Relaxed structures: amorphous SiO2/HfO2 with an oxide layer of 50% Al and 50% Sm

Each slab has the added oxide between SiO2 below and HfO2 above. Learned potentials melted, quenched and relaxed it. DFT then relaxed only its middle, for up to 12 steps.

A slab (Al4Hf24O108Si24Sm4), relaxed in r2SCAN:
164
Lattice="10.5 0 0 0 10.5 0 0 0 29" pbc="T T F"
O 8.519 3.264 5.546
O 7.074 5.351 5.476
O 4.987 6.878 5.635
O 9.658 9.838 5.667
O 0.181 1.954 5.815
O 0.359 4.674 5.827
O 10.15 7.222 5.838
O 5.812 2.971 5.914
O 2.232 6.563 5.905
O 7.643 7.976 5.916
O 3.707 4.437 5.95
Si 7.146 3.866 6.144
Si 6.57 6.749 6.126
Si 9.993 3.36 6.238
Si 3.713 6.039 6.298
Si 9.18 8.419 6.343
Si 0.732 6.16 6.407
Si 0.029 0.477 6.466
O 3.584 1.677 6.559
Si 4.358 3.107 6.647
O 1.559 10.446 6.675
Si 2.772 0.63 7.517
O 6.54 6.491 7.714
O 9.819 3.483 7.849
O 7.267 3.893 7.769
O 9.779 0.637 7.911
O 3.912 6.239 7.902
O 0.684 6.24 8.037
O 9.44 8.628 7.962
O 3.672 9.899 8.119
O 4.418 3.445 8.218
O 2.139 1.494 8.745
Si 8.556 4.02 8.723
Si 5.299 6.483 8.726
O 8.817 5.601 9.046
Si 9.726 9.904 8.987
O 5.111 7.942 9.346
Si 10.322 6.055 9.411
Si 4.636 9.468 9.381
O 5.973 10.384 9.49
Si 4.79 3.819 9.744
O 5.41 5.321 9.813
O 0.612 10.146 9.841
O 8.511 9.814 9.98
Si 1.347 1.085 10.111
O 8.576 3.321 10.166
O 10.295 7.402 10.305
O 0.298 4.811 10.42
O 5.926 3.002 10.544
O 0.287 2.164 10.649
O 3.4 3.636 10.583
Si 7.109 10.137 10.676
O 3.792 9.6 10.767
Si 9.97 3.499 10.982
O 2.345 1.083 11.411
O 7.442 1.054 11.411
O 6.605 8.981 11.644
Si 6.265 2.07 11.822
Si 3.666 0.228 11.903
O 3.56 5.762 11.883
Si 0.114 7.707 11.875
O 1.767 7.898 11.878
O 4.983 1.111 11.959
Si 3.258 4.189 12.104
O 9.852 9.035 12.431
O 9.631 3.66 12.586
Si 2.932 6.995 12.688
O 1.768 4 12.763
O 10.1 6.459 12.793
O 4.26 3.386 13.081
O 6.828 2.771 13.228
O 4.155 7.957 13.188
Al 5.906 8.58 13.177
Al 0.399 4.998 13.396
O 3.32 10.453 13.445
O 8.752 0.606 13.923
Sm 2.04 1.866 13.92
Al 8.888 2.442 13.921
O 6.574 7.128 13.933
Si 9.836 9.871 13.874
O 2.08 6.598 14.016
O 0.821 10.464 14.058
Al 5.584 3.769 14.318
O 6.072 9.843 14.326
O 0.045 2.477 14.617
Sm 2.333 8.812 14.663
O 10.327 5.043 15.042
O 4.274 4.93 15.074
O 6.849 4.907 15.124
Sm 8.652 6.649 15.083
O 9.703 8.706 15.077
Hf 5.396 6.586 15.468
Sm 6.894 0.735 15.592
O 8.318 2.755 15.613
O 5.505 2.709 15.786
O 2.176 2.703 15.978
O 4.004 8.005 16.081
Hf 0.112 3.468 16.344
O 6.972 7.432 16.549
O 1.833 9.761 16.707
Hf 3.652 3.786 16.778
Hf 7.124 3.789 16.934
O 8.842 4.842 17.226
O 1.917 4.827 17.337
O 5.423 5.133 17.298
O 8.554 10.052 17.38
O 5.441 10.275 17.363
Hf 0.12 9.124 17.61
O 9.759 7.374 17.744
Hf 3.499 9.092 17.774
O 9.98 2.23 17.861
Hf 6.871 8.822 18.023
O 7.123 2.035 18.135
O 4.262 2.603 18.268
O 1.895 7.912 18.427
O 4.968 7.899 18.532
Hf 8.84 0.999 18.878
Hf 1.868 5.992 18.944
Hf 8.867 5.994 18.914
Hf 5.292 1.113 18.972
Hf 5.565 6.095 19.072
O 7.162 4.794 19.348
O 7.327 7.343 19.256
O 10.396 10.1 19.299
O 3.674 5.298 19.442
O 3.774 10.291 19.391
O 0.131 5.164 19.49
O 7.063 10.303 19.509
O 1.893 0.965 21.108
O 5.398 0.961 21.108
O 8.896 0.964 21.111
O 1.893 6.215 21.11
O 5.398 6.212 21.105
O 8.899 6.213 21.105
O 1.897 3.686 21.304
O 5.397 3.684 21.298
O 8.897 3.684 21.307
O 1.896 8.937 21.307
O 5.397 8.933 21.301
O 8.896 8.936 21.302
Hf 0.147 4.801 21.593
Hf 3.647 4.8 21.589
Hf 7.147 4.799 21.588
Hf 3.647 10.049 21.59
Hf 0.145 10.051 21.593
Hf 7.147 10.051 21.592
Hf 1.897 2.213 22.694
Hf 5.396 2.214 22.691
Hf 8.896 2.213 22.697
Hf 1.895 7.463 22.695
Hf 5.397 7.462 22.691
Hf 8.896 7.462 22.691
O 0.146 0.919 23.068
O 3.646 0.917 23.062
O 7.147 0.918 23.067
O 0.147 3.361 23.121
O 3.647 3.359 23.116
O 7.143 3.361 23.118
O 0.144 6.168 23.068
O 3.648 6.166 23.063
O 7.148 6.168 23.061
O 0.143 8.611 23.119
O 3.647 8.608 23.117
O 7.145 8.61 23.118

A slab (Al4Hf24O108Si24Sm4), relaxed in r2SCAN:
164
Lattice="10.5 0 0 0 10.5 0 0 0 29" pbc="T T F"
O 1.726 0.815 5.336
O 8.563 4.352 5.39
O 4.494 1.259 5.535
O 8.873 7.211 5.47
O 9.904 9.843 5.457
O 7.326 1.817 5.66
O 9.898 2.016 5.694
O 2.766 3.223 5.718
O 5.592 3.574 5.941
Si 0.227 0.651 5.998
Si 2.967 1.622 6.029
Si 8.208 5.837 6.046
O 6.58 5.995 5.999
Si 8.563 2.838 6.076
Si 5.797 2.002 6.203
O 1.761 5.754 6.222
Si 9.53 8.482 6.285
Si 2.728 4.519 6.671
Si 5.654 4.928 6.807
O 0.451 7.987 6.839
O 4.114 5.325 6.933
Si 1.43 6.865 7.373
O 8.553 8.902 7.498
O 0.432 0.506 7.614
O 2.876 1.287 7.623
O 8.64 5.703 7.617
O 8.455 3.114 7.689
O 5.712 1.647 7.774
O 4.413 9.79 7.878
O 2.737 7.598 8.004
O 2.188 3.916 8.086
O 6.353 4.644 8.253
Si 7.969 4.474 8.463
Si 5.372 0.353 8.646
Si 1.719 0.686 8.598
O 0.811 6.047 8.625
Si 3.472 8.794 8.757
O 6.681 10.021 8.916
Si 8.082 9.222 8.996
O 2.252 9.785 9.241
Si 1.35 4.648 9.303
O 7.373 7.908 9.728
O 4.506 8.069 9.76
O 1.653 1.734 9.871
O 9.268 9.838 9.873
O 10.493 4.133 10.013
O 8.035 4.438 10.047
O 5.004 0.734 10.195
O 2.392 4.269 10.566
Si 5.943 7.84 10.557
Si 2.145 2.685 11.11
Si 9.278 4.516 11.065
O 5.852 6.441 11.278
Si 5.942 0.17 11.421
O 7.518 0.504 11.374
Si 8.896 10.143 11.442
O 5.829 9.083 11.643
O 9.319 5.991 11.706
O 3.545 2.347 11.836
O 9.968 0.669 12.024
O 9.139 3.306 12.13
O 8.692 8.716 12.173
O 1.1 2.677 12.322
Sm 4.358 5.565 12.5
Si 10.123 2.138 12.722
O 5.497 0.911 12.8
Si 9.208 7.247 12.771
Si 4.485 2.163 13.141
O 0.197 7.545 13.228
O 5.168 3.59 13.426
O 3.093 7.007 13.425
O 1.943 10.207 13.54
O 8.135 6.795 13.908
Al 0.984 8.87 13.988
O 9.896 1.956 14.283
O 5.499 6.453 14.489
O 3.942 1.656 14.572
Al 2.851 0.273 14.876
O 10.154 9.605 15.033
Si 7.013 6.767 15.099
O 4.045 9.464 15.232
Sm 6.054 10.37 15.215
Hf 3.606 7.327 15.259
O 1.667 8.146 15.545
Sm 5.433 3.853 15.748
O 6.934 8.282 15.754
Hf 10.273 0.982 15.948
O 6.695 1.88 15.88
O 3.348 5.389 15.941
O 1.793 1.152 16.058
O 7.205 5.467 16.098
Al 0.099 8.513 16.387
O 9.488 2.445 17.143
O 9.28 7.662 17.085
O 8.743 0.012 17.195
O 3.974 3.234 17.471
O 4.035 7.465 17.472
O 0.682 9.807 17.527
O 1.361 3.496 17.63
O 6.247 10.377 17.593
Hf 7.598 1.684 17.778
O 6.606 3.607 17.797
Hf 2.487 5.168 17.769
O 1.436 6.907 17.762
Hf 7.628 8.742 17.843
O 3.437 10.448 17.824
Hf 2.572 1.814 17.959
Al 7.397 5.211 18.012
O 6.827 6.896 18.12
Hf 2.476 8.683 18.218
O 9.007 4.852 18.625
Hf 10.308 3.33 19.024
Sm 10.131 6.814 19.127
O 3.928 5.25 19.152
Hf 5.116 7.02 19.236
Hf 5.114 3.448 19.261
Hf 10.142 10.406 19.279
Hf 4.959 10.452 19.27
O 1.141 1.573 19.44
O 9.033 1.645 19.432
O 8.92 8.872 19.395
O 6.372 1.663 19.55
O 3.87 1.772 19.545
O 1.07 4.998 19.639
O 6.327 8.801 19.628
O 6.388 5.147 19.718
O 3.835 8.677 19.687
O 1.129 8.791 19.742
O 5.228 3.427 21.341
O 10.478 3.427 21.335
O 5.225 6.929 21.341
O 10.476 6.928 21.336
O 5.224 10.428 21.342
O 10.475 10.427 21.336
O 2.506 3.428 21.535
O 7.755 3.429 21.538
O 2.504 6.928 21.535
O 7.753 6.931 21.539
O 2.503 10.428 21.536
O 7.752 10.429 21.539
Hf 1.392 1.678 21.819
Hf 6.642 1.679 21.827
Hf 1.393 5.176 21.82
Hf 6.643 5.179 21.825
Hf 1.391 8.678 21.82
Hf 6.64 8.679 21.828
Hf 3.978 3.427 22.925
Hf 9.23 3.428 22.923
Hf 3.976 6.926 22.925
Hf 9.229 6.928 22.923
Hf 3.975 10.427 22.926
Hf 9.229 10.428 22.923
O 0.024 1.679 23.291
O 2.831 1.679 23.348
O 5.272 1.677 23.298
O 0.024 5.176 23.291
O 2.832 5.178 23.349
O 5.273 5.177 23.296
O 0.024 8.678 23.294
O 2.831 8.678 23.347
O 5.272 8.678 23.3
O 8.083 1.679 23.352
O 8.085 5.18 23.351
O 8.084 8.68 23.352

A slab (Al4Hf24O108Si24Sm4), relaxed in r2SCAN:
164
Lattice="10.5 0 0 0 10.5 0 0 0 29" pbc="T T F"
O 9.453 1.031 5.439
O 0.976 9.902 5.431
O 2.692 1.472 5.451
O 9.105 8.671 5.637
O 3.424 9.337 5.624
O 3.265 4.152 5.673
O 4.354 6.725 5.697
O 8.498 3.562 5.82
Si 9.963 10.041 5.95
Si 2.359 10.477 6.046
O 0.69 3.065 6.069
O 5.934 4.643 6.109
Si 9.647 2.476 6.234
Si 2.338 2.895 6.201
O 8.193 6.123 6.164
Si 4.397 5.188 6.312
Si 4.208 8.184 6.444
Si 7.524 4.675 6.549
O 5.645 8.907 6.722
Si 8.807 7.499 6.77
O 10.143 7.243 7.634
O 9.979 10.101 7.572
O 2.252 0.192 7.678
O 9.347 2.107 7.797
O 2.799 2.696 7.758
O 3.351 7.867 7.797
O 7.481 0.161 7.924
O 3.961 5.355 7.88
O 7.769 8.031 7.877
Si 6.704 9.219 7.907
O 7.533 4.379 8.135
Si 9.003 0.622 8.354
Si 2.952 1.328 8.622
Si 3.072 6.487 8.632
O 1.5 6.109 8.766
O 4.458 0.77 8.886
Si 10.461 6.463 8.999
O 9.643 5.094 9.316
O 5.99 9.162 9.338
Si 8.189 4.41 9.591
O 8.964 0.539 9.957
O 2.167 1.565 10.035
Si 5.223 10.391 10.041
O 3.761 6.889 10.077
O 8.068 2.92 10.24
O 10.28 7.515 10.211
O 7.412 5.318 10.7
O 6.332 0.883 10.774
Si 7.888 1.419 10.805
O 4.22 9.582 11.011
Si 3.651 8.036 11.249
O 0.504 3.351 11.313
O 2.058 8.295 11.358
Si 1.557 2.093 11.462
Si 0.763 7.364 11.49
O 1.175 5.808 11.579
O 0.553 0.943 12.079
Si 0.356 4.624 12.33
Si 7.675 5.142 12.293
O 8.335 1.243 12.359
O 2.704 2.522 12.498
O 9.298 5.075 12.564
O 4.329 7.533 12.624
O 10.45 7.71 12.816
O 7.121 3.848 13.046
Si 9.804 0.943 13.087
O 7.14 6.403 13.182
Al 5.76 7.384 13.638
O 9.671 9.905 13.671
O 0.977 4.369 13.775
Al 2.512 3.533 13.941
Si 0.326 8.719 14.015
O 1.764 9.315 14.048
Sm 6.26 2.059 14.074
O 6.105 9.031 14.096
O 9.829 1.972 14.321
O 3.82 4.579 14.334
O 4.416 0.904 14.798
Sm 3.715 9.045 14.973
Sm 8.033 9.1 15.202
Sm 8.12 5.076 15.311
O 5.029 6.973 15.259
O 10.27 7.885 15.335
O 7.537 0.837 15.402
O 2.377 2.591 15.416
Al 3.747 5.765 15.549
O 6.529 3.556 15.738
O 2.443 6.959 15.727
Al 9.154 1.382 15.819
Si 3.369 1.456 15.902
O 7.48 7.058 15.924
O 9.904 10.381 16.314
O 2.596 0.123 16.414
Hf 0.789 6.962 16.889
O 9.83 5.266 17.006
O 4.535 5.325 17.148
O 4.358 1.874 17.209
O 9.46 2.457 17.171
O 4.669 8.96 17.224
Hf 5.943 7.171 17.258
O 7.214 9.075 17.478
Hf 0.867 0.05 17.632
O 1.84 5.28 17.558
O 7.113 5.326 17.6
Hf 5.912 3.658 17.697
O 1.591 8.67 17.686
O 6.905 1.852 17.793
O 1.563 1.955 17.825
Hf 5.865 0.128 17.9
Hf 0.576 3.718 17.866
O 9.72 7.36 18.515
O 9.678 0.156 18.946
Hf 8.593 5.565 18.939
Hf 8.503 1.991 19.023
Hf 3.313 5.432 19
O 4.552 7.118 18.955
Hf 3.257 8.758 18.99
Hf 3.201 1.913 19.07
O 4.429 3.608 19.127
Hf 8.53 8.923 19.061
O 4.443 0.152 19.236
O 9.729 3.796 19.309
O 7.293 7.187 19.417
O 1.979 0.073 19.48
O 7.174 0.099 19.52
O 1.945 3.69 19.519
O 7.221 3.676 19.453
O 2.099 7.083 19.547
O 3.148 1.901 21.134
O 8.399 1.901 21.135
O 3.148 5.395 21.132
O 8.397 5.397 21.136
O 3.146 8.9 21.129
O 8.396 8.899 21.134
O 0.62 1.904 21.33
O 5.87 1.896 21.323
O 0.618 5.399 21.328
O 5.87 5.393 21.328
O 0.619 8.9 21.329
O 5.868 8.895 21.326
Hf 6.985 0.146 21.616
Hf 1.734 0.151 21.616
Hf 6.988 3.645 21.616
Hf 1.738 3.652 21.618
Hf 1.733 7.149 21.613
Hf 6.984 7.145 21.617
Hf 4.402 1.895 22.717
Hf 9.651 1.9 22.721
Hf 4.399 5.393 22.717
Hf 9.65 5.398 22.72
Hf 4.397 8.894 22.714
Hf 9.647 8.898 22.72
O 3.104 0.146 23.089
O 5.546 0.145 23.139
O 8.354 0.149 23.091
O 0.296 0.15 23.141
O 3.107 3.649 23.093
O 5.549 3.642 23.142
O 8.356 3.649 23.093
O 0.299 3.651 23.146
O 0.295 7.148 23.142
O 5.544 7.143 23.141
O 3.103 7.15 23.085
O 8.352 7.152 23.092

A slab (Al4Hf24O108Si24Sm4), relaxed in r2SCAN:
164
Lattice="10.5 0 0 0 10.5 0 0 0 29" pbc="T T F"
O 9.097 1.572 5.344
O 8.231 4.339 5.432
O 7.171 6.848 5.434
O 8.261 9.441 5.489
O 0.413 10.182 5.733
Si 9.341 0.075 5.995
Si 8.939 3.014 6.135
O 5.529 4.785 6.104
Si 7.1 5.345 6.114
Si 7.196 8.347 6.121
O 5.653 8.899 6.139
O 3.192 10.084 6.085
O 5.599 0.946 6.318
O 10.487 3.394 6.646
O 2.897 3.779 6.557
Si 4.717 10.113 6.705
Si 1.708 10.411 6.716
O 1.726 1.472 7.155
O 7.702 2.66 7.159
Si 1.526 3.075 7.22
Si 4.393 4.19 7.162
Si 6.295 1.896 7.456
O 9.164 0.213 7.612
O 7.541 5.536 7.674
O 7.702 8.119 7.651
O 5.116 2.912 7.858
O 1.435 9.415 7.973
O 4.487 10.1 8.314
O 4.138 5.215 8.395
O 6.744 0.899 8.648
Si 7.386 6.855 8.617
O 1.603 3.578 8.754
Si 8.28 0.438 8.933
O 5.848 6.997 9.116
Si 1.458 9.254 9.64
O 8.994 1.662 9.678
Si 4.849 5.869 9.691
O 8.512 6.913 9.772
O 8.094 9.626 9.837
Si 4.349 10.154 9.893
O 1.347 7.683 9.992
O 2.88 9.661 10.265
Si 1.451 3.678 10.354
O 4.431 1.144 10.506
O 5.727 4.775 10.479
O 5.437 9.145 10.489
O 1.522 5.234 10.596
O 3.748 6.603 10.62
O 0.421 10.088 10.628
O 10.483 3.312 10.887
Si 2.162 6.637 10.926
Si 6.941 9.452 10.963
Si 9.142 2.424 11.084
O 2.677 2.94 11.188
Si 8.471 6.891 11.4
O 7.762 3.114 11.528
Si 4.009 2.149 11.67
O 7.887 5.484 11.749
Si 6.673 4.352 11.754
O 6.849 0.195 11.921
O 7.498 8.161 11.857
Si 0.198 0.142 12.179
O 9.601 1.349 12.204
O 5.351 2.972 12.158
O 9.883 7.049 12.172
O 1.9 6.779 12.533
O 1.558 0.528 12.94
O 3.916 1.486 13.241
O 6.096 4.974 13.18
O 9.939 9.652 13.212
Si 0.453 6.553 13.287
Al 5.444 2.27 13.839
Sm 7.583 9.845 13.779
O 0.068 5.161 13.983
O 6.69 1.29 14.469
Hf 2.689 0.429 14.617
O 0.765 7.574 14.577
Si 6.424 4.756 14.726
O 8.773 8.065 14.737
O 7.903 4.071 14.906
Al 10.168 9.149 14.877
O 3.578 9.224 14.983
O 5.374 3.53 15.135
Al 9.568 4.613 15.32
O 6.452 9.037 15.532
O 6.242 6.117 15.553
O 1.2 9.825 15.661
Hf 2.182 8.089 15.913
O 9.233 10.386 15.98
O 3.7 1.247 16.113
Sm 8.098 1.931 16.075
O 9.989 3.155 16.224
Hf 7.599 7.5 16.164
O 9.169 5.956 16.398
Sm 4.968 9.809 16.975
O 3.63 7.791 17.3
Sm 4.714 2.952 17.372
O 6.307 1.183 17.542
O 3.545 4.862 17.645
O 1.027 7.896 17.615
O 0.852 1.263 17.807
O 6.184 4.74 17.806
O 6.264 7.877 17.817
O 8.907 8.197 17.751
O 0.894 4.648 17.853
Al 10.362 2.993 18.046
Hf 9.94 10.202 17.995
Hf 10.018 6.197 18.224
Hf 4.843 6.316 18.15
O 8.932 1.556 18.256
O 9.069 4.19 18.597
O 3.218 9.956 18.848
O 3.288 2.716 19.138
Hf 2.109 1.109 19.334
Hf 2.265 4.61 19.267
Hf 2.24 8.164 19.273
Hf 7.223 1.026 19.354
Hf 7.357 4.692 19.397
Hf 7.496 8.207 19.383
O 8.587 9.948 19.484
O 8.536 6.447 19.566
O 3.385 6.481 19.578
O 0.781 9.815 19.705
O 0.777 2.902 19.775
O 6.373 2.867 19.787
O 0.858 6.434 19.807
O 6.084 9.87 19.762
O 6.036 6.37 19.852
O 1.997 1.134 21.45
O 7.249 1.141 21.457
O 1.999 4.638 21.451
O 7.249 4.632 21.457
O 1.998 8.136 21.455
O 7.248 8.136 21.456
O 4.721 1.137 21.646
O 9.97 1.135 21.646
O 4.721 4.635 21.649
O 9.971 4.637 21.648
O 9.97 8.136 21.649
O 4.722 8.135 21.65
Hf 0.585 2.886 21.932
Hf 5.838 2.886 21.942
Hf 0.586 6.387 21.938
Hf 5.835 6.385 21.939
Hf 0.586 9.886 21.936
Hf 5.835 9.887 21.937
Hf 3.249 1.134 23.035
Hf 8.501 1.135 23.04
Hf 3.249 4.634 23.038
Hf 8.501 4.635 23.041
Hf 3.25 8.134 23.039
Hf 8.5 8.135 23.04
O 1.955 2.887 23.405
O 7.206 2.889 23.42
O 1.955 6.386 23.413
O 7.206 6.387 23.412
O 1.955 9.89 23.41
O 7.206 9.889 23.41
O 4.396 2.883 23.464
O 9.649 2.885 23.461
O 4.397 6.384 23.464
O 9.647 6.386 23.463
O 4.396 9.885 23.461
O 9.647 9.886 23.464

A slab (Al4Hf24O108Si24Sm4), relaxed in r2SCAN:
164
Lattice="10.5 0 0 0 10.5 0 0 0 29" pbc="T T F"
O 8.244 7.063 5.246
O 8.393 4.509 5.256
O 7.973 9.884 5.33
O 0.347 5.81 5.467
O 7.394 2.097 5.598
O 5.726 4.216 5.731
O 3.001 4.612 5.76
Si 9.213 5.822 5.782
O 9.852 1.128 5.934
Si 7.237 3.66 6.034
Si 8.248 0.815 6.106
Si 8.273 8.459 6.087
O 0.649 3.451 6.177
Si 1.443 4.853 6.27
O 4.195 2.248 6.367
Si 4.308 3.884 6.454
O 9.821 8.393 6.524
Si 0.405 1.994 6.814
O 1.873 1.411 7.065
O 1.326 9.439 7.334
O 9.158 5.789 7.409
Si 3.43 1.327 7.455
O 7.431 8.527 7.503
O 7.485 3.846 7.647
O 3.8 10.243 7.559
O 7.784 0.582 7.66
O 1.698 5.361 7.801
Si 0.031 8.687 7.927
O 4.382 4.26 8.058
O 3.086 7.684 8.121
O 10.147 2.132 8.21
Si 2.68 9.255 8.182
Si 8.338 4.94 8.505
Si 7.905 9.722 8.541
Si 1.965 6.646 8.74
O 0.535 7.417 8.797
O 3.798 1.893 8.927
O 9.495 9.501 8.871
O 7.447 6.077 9.211
Si 4.147 3.391 9.431
O 9.209 4.145 9.583
Si 9.872 2.681 9.739
O 2.429 9.582 9.732
O 7.093 9.24 9.83
Al 7.454 7.547 10.04
O 2.576 6.326 10.175
O 2.942 3.843 10.391
O 5.394 3.495 10.451
O 0.699 2.935 10.594
O 8.999 1.73 10.773
Si 2.4 9.396 11.327
Si 1.794 3.671 11.502
O 5.902 5.753 11.633
O 7.998 7.336 11.635
Si 2.253 6.568 11.738
O 1.55 8.04 11.772
O 1.763 0.195 11.904
Si 5.39 4.227 11.917
O 3.953 9.209 11.882
O 1.486 5.178 12.157
Si 9.033 1.922 12.418
Si 6.941 6.572 12.554
O 6.635 3.607 12.73
O 3.564 6.79 12.672
O 1.95 2.727 12.839
O 9.366 3.398 12.893
O 4.103 4.156 12.853
Si 4.374 8.152 13.029
O 7.625 1.339 13.161
O 5.974 7.822 13.181
O 10.042 0.946 13.296
Al 1.296 1.098 13.251
O 7.618 5.926 13.84
Si 6.663 2.513 13.888
O 5.221 1.975 14.262
Hf 2.883 3.822 14.52
O 3.967 8.711 14.509
O 1.969 0.555 14.75
Sm 9.377 4.446 14.851
O 7.532 2.865 15.245
O 0.986 3.616 15.205
O 2.923 5.667 15.195
Sm 8.566 0.595 15.288
O 9.792 6.666 15.252
Sm 7.421 7.679 15.264
Sm 4.249 0.478 15.486
O 6.585 9.77 15.723
O 1.344 8.598 15.776
O 5.522 6.438 15.941
O 9.291 9.055 15.896
Hf 3.624 7.28 15.955
O 3.149 2.683 16.103
Si 10.418 7.886 16.066
Al 1.402 10.335 16.255
O 0.1 0.942 16.888
Hf 1.303 2.909 17.177
O 9.928 3.811 17.151
O 2.8 0.083 17.264
O 7.795 0.979 17.343
O 4.862 8.27 17.547
O 5.269 0.908 17.572
O 5.036 4.195 17.585
O 10.473 7.408 17.649
O 7.493 7.542 17.631
O 2.626 7.152 17.658
Hf 6.064 6.012 17.808
Hf 6.502 2.66 17.934
Hf 6.415 9.669 17.86
O 7.514 4.644 18.015
O 1.948 4.645 18.1
Al 1.258 6.271 18.445
Hf 9.325 0.907 18.716
O 2.716 2.386 18.883
Hf 9.248 4.09 19.017
Hf 3.729 0.656 19.065
Hf 3.737 4.121 19.12
Hf 8.975 7.873 19.077
O 7.99 9.652 19.114
O 0.104 2.451 19.25
O 7.981 2.459 19.25
Hf 3.65 8.014 19.29
O 10.387 9.747 19.259
O 4.925 6.112 19.435
O 5.246 2.575 19.524
O 10.227 5.853 19.468
O 5.269 9.654 19.629
O 2.634 9.629 19.694
O 2.137 6.66 19.974
O 7.582 7 20.485
O 9.841 7.916 20.922
O 9.358 3.877 21.076
O 4.159 4.292 21.142
Hf 0.084 9.822 21.216
O 4.176 0.913 21.301
O 6.79 0.911 21.251
O 9.497 1.015 21.279
O 6.687 4.358 21.26
O 4.226 7.762 21.266
O 1.405 4.385 21.484
Hf 0.735 6.381 21.467
Hf 5.666 2.639 21.637
Hf 0.334 2.583 21.744
Hf 5.772 6.173 21.667
O 1.477 0.726 21.809
O 1.498 8.33 22.014
Hf 5.573 9.852 21.98
Hf 8.348 7.594 22.339
O 6.372 8.121 22.469
Hf 8.259 4.286 22.663
O 9.651 6.018 22.675
Hf 8.127 0.972 22.815
Hf 2.953 4.388 22.787
O 9.087 9.493 22.778
Hf 3.052 1.109 22.948
Hf 3.193 7.735 22.924
O 7.02 2.725 23.145
O 4.299 2.709 23.177
O 4.378 6 23.186
O 7.221 5.96 23.165
O 1.923 6.144 23.228
O 9.495 2.642 23.297
O 1.822 2.718 23.349
O 3.754 9.69 23.372
O 6.51 0.029 23.555

A slab (Al4Hf24O108Si24Sm4), relaxed in r2SCAN:
164
Lattice="10.5 0 0 0 10.5 0 0 0 29" pbc="T T F"
O 4.413 2.258 5.29
O 3.94 5.146 5.34
O 2.058 3.404 5.479
O 4.41 7.723 5.594
O 1.858 6.798 5.749
O 5.436 10.142 5.681
O 2.868 0.084 5.75
Si 3.628 3.621 5.823
O 9.622 7.086 5.798
Si 4.308 0.776 6.038
O 0.536 1.276 5.987
O 7.02 7.79 5.955
Si 3.434 6.524 6.076
Si 5.616 8.594 6.245
O 0.703 9.109 6.168
O 10.113 3.799 6.319
Si 0.883 2.815 6.408
O 7.891 5.193 6.428
Si 0.564 7.515 6.426
Si 8.194 6.815 6.549
Si 1.424 10.497 6.487
O 8.135 2.381 7.14
Si 8.693 3.921 7.093
O 3.928 3.719 7.412
O 4.317 1.161 7.63
O 3.536 6.479 7.686
O 1.507 2.741 7.924
O 5.439 8.671 7.861
O 0.491 7.145 8.022
O 1.609 0.13 8.109
O 8.406 7.182 8.13
O 6.822 0.281 8.158
Si 7.302 1.797 8.424
Si 4.563 2.6 8.367
O 6.127 2.892 8.465
O 8.848 4.271 8.653
Si 1.221 1.483 8.911
Si 6.03 9.64 9.012
Si 9.74 7.282 9.068
Si 4.03 6.397 9.2
O 5.659 6.369 9.458
O 10.258 1.438 9.569
O 7.867 1.884 9.925
O 4.23 2.425 9.933
O 4.745 10.329 9.871
O 3.467 5.092 10.017
O 3.382 7.677 9.958
O 9.867 6.054 10.14
O 9.527 8.524 10.08
O 2.165 1.189 10.172
Si 8.994 4.706 10.167
O 7.064 9.244 10.182
Si 3.74 0.983 10.513
Si 9.261 2.015 10.697
O 7.487 4.767 10.697
Si 6.438 5.981 10.854
O 9.735 3.55 11.025
Si 8.216 8.52 11.075
O 7.466 7.111 11.41
Si 3.768 5.015 11.621
Si 3.525 7.867 11.559
O 5.328 5.404 11.867
O 5.009 8.127 12.001
O 3.616 0.831 12.116
O 9.033 1.332 12.125
O 2.495 8.959 12.12
O 2.94 6.404 12.22
O 3.374 3.733 12.421
O 8.611 9.027 12.561
Si 2.963 10.187 13.092
O 6.603 0.866 13.459
Si 8.127 1.378 13.489
Sm 6.232 8.86 13.658
O 1.541 10.44 13.916
Al 2.139 6.56 13.97
O 0.658 7.463 13.969
O 1.731 4.831 14.144
O 4.224 9.922 14.056
Al 3.185 3.8 14.166
Hf 9.966 8.986 14.3
O 8.389 2.751 14.362
O 8.918 0.33 14.483
Sm 10.191 4.367 14.728
O 6.321 6.841 14.736
O 2.936 2.205 14.835
O 3.471 6.944 14.938
O 4.582 4.33 15.035
Sm 5.015 1.247 15.231
O 8.702 7.987 15.302
Al 4.853 6.018 15.408
O 0.209 2.415 15.649
Hf 1.62 0.955 15.689
O 6.282 9.326 16.128
Hf 8.891 1.555 16.196
O 0.008 10.133 16.31
O 3.23 0.003 16.375
O 6.923 1.345 16.447
Hf 7.131 7.484 16.486
O 0.334 5.142 16.643
O 5.443 6.424 17.078
O 8.768 3.184 17.527
O 8.382 6.252 17.766
O 4.869 1.256 17.941
Hf 6.54 10.387 17.902
O 1.476 1.143 17.968
O 8.671 0.58 18.071
Hf 9.77 4.855 18.142
O 7.494 8.612 18.344
Hf 3.317 10.287 18.32
Hf 0.033 10.119 18.442
O 4.909 9.199 18.669
O 1.864 8.92 18.76
Sm 4.788 6.992 19.15
O 3.259 3.457 19.285
Hf 8.39 2.235 19.437
O 6.745 3.386 19.422
Hf 5.005 2.471 19.535
O 10.318 3.424 19.526
Hf 8.413 7.328 19.516
Hf 1.587 2.437 19.58
O 10.095 8.567 19.566
O 10.281 6.163 19.803
Al 1.254 7.491 19.795
O 6.727 0.878 19.877
O 2.777 6.49 19.899
O 10.282 0.917 19.992
O 3.154 0.959 20.016
O 6.746 6.341 20.05
O 1.404 2.181 21.615
O 4.905 2.179 21.613
O 8.406 2.179 21.613
O 1.404 7.432 21.622
O 4.904 7.43 21.617
O 8.409 7.429 21.62
O 1.407 4.906 21.815
O 4.905 4.905 21.813
O 8.408 4.904 21.813
O 1.407 10.154 21.812
O 4.907 10.153 21.81
O 8.411 10.152 21.812
Hf 3.157 0.769 22.098
Hf 6.66 0.767 22.097
Hf 10.158 0.769 22.099
Hf 3.156 6.02 22.105
Hf 6.658 6.018 22.104
Hf 10.157 6.02 22.107
Hf 1.406 3.432 23.201
Hf 4.906 3.43 23.198
Hf 8.407 3.43 23.199
Hf 1.407 8.685 23.205
Hf 4.908 8.683 23.201
Hf 8.409 8.682 23.203
O 3.159 2.138 23.568
O 6.657 2.138 23.567
O 10.154 2.136 23.572
O 3.156 4.578 23.628
O 6.657 4.578 23.626
O 10.157 4.577 23.629
O 3.162 7.389 23.577
O 6.654 7.39 23.572
O 10.155 7.387 23.581
O 3.156 9.831 23.625
O 6.659 9.83 23.624
O 10.159 9.829 23.628
